Relaxed structures from a DFT study of S substituting for Ti at the coincidence interface of C54 TiSi2(001) with two sheets of graphene

They can include metastable forms and reference structures, such as a clean host or a free molecule. Learned potentials proposed many of the starting structures, and made any amorphous part.

A periodic cell (C48SSi42Ti20), relaxed in r2SCAN+rVV10 with the first 33 atoms held:
111
Lattice="7.103 4.1253 0 -7.1453 4.1253 0 0.7723 -0.3913 22.6461" pbc="T T T"
C 6.3 3.184 16.144
C 0.373 1.12 16.191
C 2.747 1.121 16.25
C -0.817 1.809 16.179
C 1.558 1.809 16.234
C 3.932 1.809 16.219
C -0.826 3.184 16.191
C 1.55 3.184 16.238
C 3.924 3.184 16.204
C -2.015 3.872 16.206
C 0.36 3.873 16.208
C 2.735 3.872 16.236
C 5.109 3.873 16.162
C 7.485 3.872 16.178
C -2.023 5.246 16.186
C 0.351 5.247 16.192
C 5.1 5.247 16.18
C -0.837 5.934 16.155
C 1.536 5.935 16.239
C 3.912 5.934 16.238
C 1.527 7.309 16.238
C -3.199 3.184 16.254
C -4.39 3.873 16.267
C 2.726 5.246 16.253
Ti 2.7 6.632 19.547
Si 2.602 1.173 19.602
Ti 0.351 2.51 19.553
Ti 5.094 2.506 19.554
Si -1.908 3.836 19.601
Si 2.838 3.839 19.601
Si 7.571 3.85 19.591
Si 0.211 5.307 19.597
Si 4.976 5.291 19.595
Ti 0.772 0.834 1.168
Si -1.572 2.212 1.175
Si 3.179 2.211 1.164
Si -4.028 3.576 1.167
Si 0.718 3.583 1.165
Si 5.475 3.572 1.177
Ti -1.625 4.957 1.169
Ti 3.129 4.957 1.17
Si 0.775 6.344 1.17
Si -0.452 1.496 3.296
Ti -2.802 2.886 3.277
Ti 1.942 2.893 3.26
Si -5.147 4.291 3.28
Si -0.408 4.283 3.284
Si 4.349 4.277 3.291
Si -2.852 5.628 3.285
Si 1.904 5.629 3.274
Ti -0.447 7.021 3.302
Si 1.927 1.527 5.385
Ti -0.427 2.894 5.404
Ti 4.341 2.889 5.418
Si -2.762 4.282 5.382
Si 1.983 4.304 5.369
Si -0.446 5.624 5.427
Si 4.296 5.591 5.423
Ti 1.932 7.024 5.383
Si 6.705 4.291 5.455
Si 0.778 2.266 7.535
Si -1.676 3.506 7.534
Si 3.029 3.539 7.462
Si -6.286 3.672 7.501
Ti -3.988 4.981 7.515
Si -1.626 6.228 7.546
Si 3.173 6.404 7.474
Ti 0.788 4.995 7.556
Ti 5.484 4.875 7.689
Si -0.244 6.924 9.38
Si 2.33 5.513 9.537
Si -1.427 2.35 9.636
Si 0.752 3.524 9.624
Ti 0.913 0.989 9.727
Si -4.011 3.664 9.745
Ti -1.666 4.808 9.742
Si 3.283 2.046 9.752
S 4.163 4.271 9.862
C 0.383 1.039 12.889
C 0.376 2.416 12.934
C -0.816 3.1 12.929
C -0.823 4.475 12.865
C 6.297 4.476 12.909
C -2.017 5.165 12.905
C 0.366 5.165 12.908
C -2.024 6.542 12.938
C 0.355 6.539 12.911
C -0.838 7.228 12.896
C -2 2.413 13.013
C 1.561 3.103 13.022
C -5.57 4.475 12.961
C -3.199 4.475 13.024
C 1.552 4.477 13.027
C -4.387 5.165 13.045
C 5.111 5.163 13.021
C 1.539 7.224 12.992
C 2.75 2.414 13.063
C -3.19 3.101 13.066
C 3.936 3.103 13.059
C 3.928 4.476 13.102
C 2.737 5.164 13.112
C 2.727 6.538 13.087
Si 1.549 1.838 21.701
Si -0.858 3.169 21.703
Si 3.891 3.172 21.701
Ti -3.227 4.565 21.652
Ti 1.522 4.571 21.652
Ti 6.272 4.565 21.663
Si -0.843 5.963 21.703
Si 3.907 5.961 21.695
Si 1.491 7.3 21.695

A periodic cell (C48SSi42Ti20), relaxed in r2SCAN+rVV10 with the first 33 atoms held:
111
Lattice="7.103 4.1253 0 -7.1453 4.1253 0 0.7723 -0.3913 22.6461" pbc="T T T"
C 6.3 3.184 16.144
C 0.373 1.12 16.191
C 2.747 1.121 16.25
C -0.817 1.809 16.179
C 1.558 1.809 16.234
C 3.932 1.809 16.219
C -0.826 3.184 16.191
C 1.55 3.184 16.238
C 3.924 3.184 16.204
C -2.015 3.872 16.206
C 0.36 3.873 16.208
C 2.735 3.872 16.236
C 5.109 3.873 16.162
C 7.485 3.872 16.178
C -2.023 5.246 16.186
C 0.351 5.247 16.192
C 5.1 5.247 16.18
C -0.837 5.934 16.155
C 1.536 5.935 16.239
C 3.912 5.934 16.238
C 1.527 7.309 16.238
C -3.199 3.184 16.254
C -4.39 3.873 16.267
C 2.726 5.246 16.253
Ti 2.7 6.632 19.547
Si 2.602 1.173 19.602
Ti 0.351 2.51 19.553
Ti 5.094 2.506 19.554
Si -1.908 3.836 19.601
Si 2.838 3.839 19.601
Si 7.571 3.85 19.591
Si 0.211 5.307 19.597
Si 4.976 5.291 19.595
Ti 0.762 0.831 1.162
Si -1.58 2.21 1.167
Si 3.167 2.21 1.163
Si -4.037 3.575 1.161
Si 0.71 3.578 1.165
Si 5.469 3.571 1.171
Ti -1.632 4.955 1.164
Ti 3.119 4.955 1.166
Si 0.772 6.339 1.169
Si -0.458 1.497 3.284
Ti -2.811 2.885 3.266
Ti 1.934 2.897 3.266
Si -5.162 4.286 3.271
Si -0.413 4.286 3.285
Si 4.339 4.273 3.28
Si -2.861 5.624 3.271
Si 1.889 5.617 3.278
Ti -0.456 7.015 3.292
Si 1.904 1.522 5.368
Ti -0.459 2.892 5.395
Ti 4.298 2.883 5.403
Si -2.78 4.277 5.364
Si 1.976 4.297 5.415
Si 6.666 4.289 5.427
Si -0.479 5.629 5.436
Si 4.267 5.585 5.408
Ti 1.913 7.02 5.377
Si 0.755 2.246 7.5
Si -1.705 3.528 7.528
Si 3.055 3.543 7.543
Si -6.318 3.689 7.467
Ti -4.011 4.98 7.464
Si -1.683 6.29 7.526
Si 3.139 6.387 7.469
Ti 0.759 5.003 7.576
Ti 5.481 4.961 7.65
Si -0.198 6.86 9.357
Si 1.002 3.483 9.585
Si 2.292 5.719 9.633
Ti 0.775 0.931 9.667
Si 3.187 2.119 9.734
Si -1.34 2.494 9.702
Ti -1.761 4.937 9.682
Si -4.044 3.874 9.767
S 4.475 4.865 9.992
C 0.494 1.051 12.937
C -0.711 4.487 12.88
C -1.904 5.177 12.903
C 0.477 5.176 12.916
C -1.912 6.554 12.946
C 0.466 6.551 12.931
C -0.726 7.239 12.929
C -1.888 2.425 13.049
C 0.487 2.428 12.963
C -0.705 3.113 12.957
C 1.672 3.114 13.023
C -5.459 4.487 12.989
C -3.087 4.487 13.013
C 1.664 4.489 13.025
C 6.409 4.488 12.966
C -4.275 5.177 13.043
C 1.651 7.236 13.011
C 2.862 2.425 13.055
C -3.078 3.113 13.073
C 4.048 3.115 13.061
C 4.039 4.487 13.127
C 2.848 5.175 13.119
C 5.223 5.176 13.075
C 2.839 6.55 13.095
Ti -3.23 4.563 21.649
Si 1.547 1.836 21.7
Si -0.859 3.167 21.7
Si 3.888 3.17 21.7
Ti 1.52 4.567 21.65
Ti 6.269 4.562 21.659
Si -0.848 5.959 21.701
Si 3.902 5.958 21.693
Si 1.489 7.297 21.692

A slab (C48SSi42Ti20), relaxed in r2SCAN+rVV10 with the first 33 atoms held:
111
Lattice="7.103 4.1253 0 -7.1453 4.1253 0 0 0 32.85" pbc="T T F"
C 0.373 1.12 9.804
C -0.817 1.809 9.791
C 1.558 1.809 9.846
C -0.826 3.184 9.804
C 1.55 3.184 9.85
C 3.924 3.184 9.816
C -2.015 3.872 9.819
C 0.36 3.873 9.82
C 2.735 3.872 9.849
C 5.109 3.873 9.774
C -2.023 5.246 9.799
C 0.351 5.247 9.805
C 5.1 5.247 9.793
C -3.213 5.934 9.832
C -0.837 5.934 9.768
C -0.845 7.309 9.757
C 0.34 7.997 9.791
C -3.199 3.184 9.867
C -4.39 3.873 9.879
C -4.398 5.246 9.863
C 2.726 5.246 9.866
C 1.536 5.935 9.852
C 3.912 5.934 9.851
C 1.527 7.309 9.851
Ti 0.351 2.51 13.166
Si -1.908 3.836 13.214
Si 2.838 3.839 13.213
Si -4.543 5.298 13.215
Si 0.211 5.307 13.21
Si 4.976 5.291 13.208
Ti -2.051 6.631 13.166
Ti 2.7 6.632 13.16
Si 0.426 7.975 13.204
C 0.289 1.191 6.486
C -2.094 2.565 6.492
C 0.281 2.565 6.49
C 2.656 2.565 6.503
C -3.283 3.254 6.506
C -0.909 3.254 6.486
C 1.466 3.254 6.5
C 3.841 3.254 6.492
C -5.666 4.628 6.499
C -3.292 4.628 6.503
C -0.917 4.628 6.482
C 1.458 4.628 6.499
C 3.833 4.628 6.495
C 6.207 4.628 6.475
C -4.481 5.316 6.506
C -2.107 5.316 6.485
C 0.268 5.317 6.485
C 2.643 5.316 6.506
C 5.018 5.316 6.485
C -2.115 6.691 6.478
C 0.26 6.691 6.481
C 2.635 6.691 6.51
C -0.93 7.379 6.471
C 1.445 7.379 6.499
Si 1.554 1.843 15.322
Si -0.857 3.172 15.321
Si 3.89 3.174 15.323
Ti -3.225 4.569 15.276
Ti 1.525 4.573 15.275
Ti 6.274 4.568 15.285
Si -0.841 5.968 15.323
Si 3.91 5.963 15.316
Si 1.49 7.3 15.315
Si -0.798 1.827 17.447
Si -3.254 3.187 17.441
Si 1.494 3.192 17.446
Ti -5.6 4.571 17.44
Ti -0.849 4.568 17.441
Ti 3.899 4.571 17.447
Si -3.195 5.95 17.444
Si 1.553 5.955 17.448
Si -0.898 7.311 17.452
Si 0.325 1.117 19.567
Ti -2.027 2.503 19.558
Ti 2.725 2.514 19.559
Si -4.38 3.898 19.56
Si 0.377 3.907 19.569
Si 5.121 3.897 19.569
Si -2.07 5.234 19.564
Si 2.672 5.243 19.571
Ti 0.328 6.632 19.576
Ti 0.349 2.51 21.693
Si -6.776 3.915 21.705
Si -1.989 3.898 21.667
Si 2.766 3.912 21.704
Si -4.452 5.238 21.664
Si 0.302 5.241 21.727
Si 5.053 5.226 21.711
Ti -2.033 6.625 21.691
Ti 2.686 6.642 21.696
Si 1.55 1.797 23.809
Si -3.094 2.008 23.774
Si 3.849 3.036 23.815
Si -0.824 3.215 23.842
Ti -3.223 4.584 23.787
Si -0.802 5.971 23.845
Ti 1.58 4.556 23.857
Ti 6.248 4.584 23.884
Si 1.436 7.311 23.855
Si 4.009 4.546 25.651
Si 1.499 2.987 25.902
Si 2.01 6.037 25.9
Si -0.745 1.991 25.962
Ti -5.603 4.527 25.99
Ti -0.746 4.675 25.993
Si -3.134 3.436 26.067
Si -3.152 5.835 26.088
S 0.495 6.486 27.311

A slab (C48SSi42Ti20), relaxed in r2SCAN+rVV10 with the first 33 atoms held:
111
Lattice="7.103 4.1253 0 -7.1453 4.1253 0 0 0 32.85" pbc="T T F"
C 0.373 1.12 9.804
C -0.817 1.809 9.791
C 1.558 1.809 9.846
C -0.826 3.184 9.804
C 1.55 3.184 9.85
C 3.924 3.184 9.816
C -2.015 3.872 9.819
C 0.36 3.873 9.82
C 2.735 3.872 9.849
C 5.109 3.873 9.774
C -2.023 5.246 9.799
C 0.351 5.247 9.805
C 5.1 5.247 9.793
C -3.213 5.934 9.832
C -0.837 5.934 9.768
C -0.845 7.309 9.757
C 0.34 7.997 9.791
C -3.199 3.184 9.867
C -4.39 3.873 9.879
C -4.398 5.246 9.863
C 2.726 5.246 9.866
C 1.536 5.935 9.852
C 3.912 5.934 9.851
C 1.527 7.309 9.851
Ti 0.351 2.51 13.166
Si -1.908 3.836 13.214
Si 2.838 3.839 13.213
Si -4.543 5.298 13.215
Si 0.211 5.307 13.21
Si 4.976 5.291 13.208
Ti -2.051 6.631 13.166
Ti 2.7 6.632 13.16
Si 0.426 7.975 13.204
C 0.34 1.152 6.487
C -2.043 2.526 6.492
C 0.331 2.526 6.492
C 2.706 2.526 6.504
C -3.233 3.215 6.507
C -0.858 3.215 6.487
C 1.516 3.215 6.502
C 3.891 3.215 6.493
C -5.616 4.589 6.501
C -3.241 4.589 6.504
C -0.867 4.589 6.483
C 1.508 4.589 6.501
C 3.883 4.589 6.495
C 6.258 4.589 6.475
C -4.431 5.277 6.508
C -2.056 5.277 6.486
C 0.319 5.277 6.486
C 2.693 5.277 6.507
C 5.068 5.277 6.485
C -2.065 6.651 6.479
C 0.31 6.651 6.483
C 2.685 6.651 6.511
C -0.879 7.34 6.472
C 1.495 7.34 6.501
Si 1.553 1.842 15.322
Si -0.86 3.17 15.323
Si 3.891 3.173 15.322
Ti -3.226 4.567 15.276
Ti 1.523 4.571 15.276
Ti 6.273 4.568 15.286
Si -0.844 5.966 15.321
Si 3.91 5.963 15.316
Si 1.492 7.3 15.314
Si -3.255 3.183 17.443
Si 1.493 3.187 17.448
Ti -5.602 4.569 17.437
Ti -0.85 4.569 17.439
Ti 3.9 4.569 17.441
Si -3.196 5.952 17.445
Si 1.552 5.956 17.446
Si -0.799 1.828 17.452
Si -0.899 7.308 17.451
Si 0.325 1.108 19.569
Ti -2.03 2.501 19.57
Ti 2.725 2.512 19.567
Si -4.376 3.909 19.558
Si 0.37 3.904 19.566
Si 5.121 3.901 19.567
Si -2.073 5.234 19.562
Si 2.675 5.231 19.56
Ti 0.328 6.633 19.577
Ti 0.349 2.509 21.683
Si -1.997 3.906 21.683
Si 2.749 3.914 21.709
Si -4.45 5.238 21.684
Si 0.315 5.242 21.722
Si 5.072 5.222 21.722
Ti -2.044 6.63 21.681
Ti 2.692 6.632 21.662
Si 0.337 8.027 21.723
Si 1.552 1.881 23.807
Si -3.178 1.984 23.779
Si 3.888 3.093 23.815
Si -0.824 3.161 23.815
Si -5.51 3.263 23.777
Si -0.905 5.901 23.805
Ti 6.274 4.532 23.925
Ti -3.206 4.595 23.863
Ti 1.549 4.629 23.875
Si 3.834 4.628 25.625
Si 0.425 6.574 25.623
Si 1.397 3.116 25.907
Ti -5.651 4.667 25.94
Si -0.843 1.935 25.953
Si -3.456 3.202 26.019
Ti -0.956 4.498 25.982
Si -3.39 5.847 26.071
S -1.997 5.79 27.668
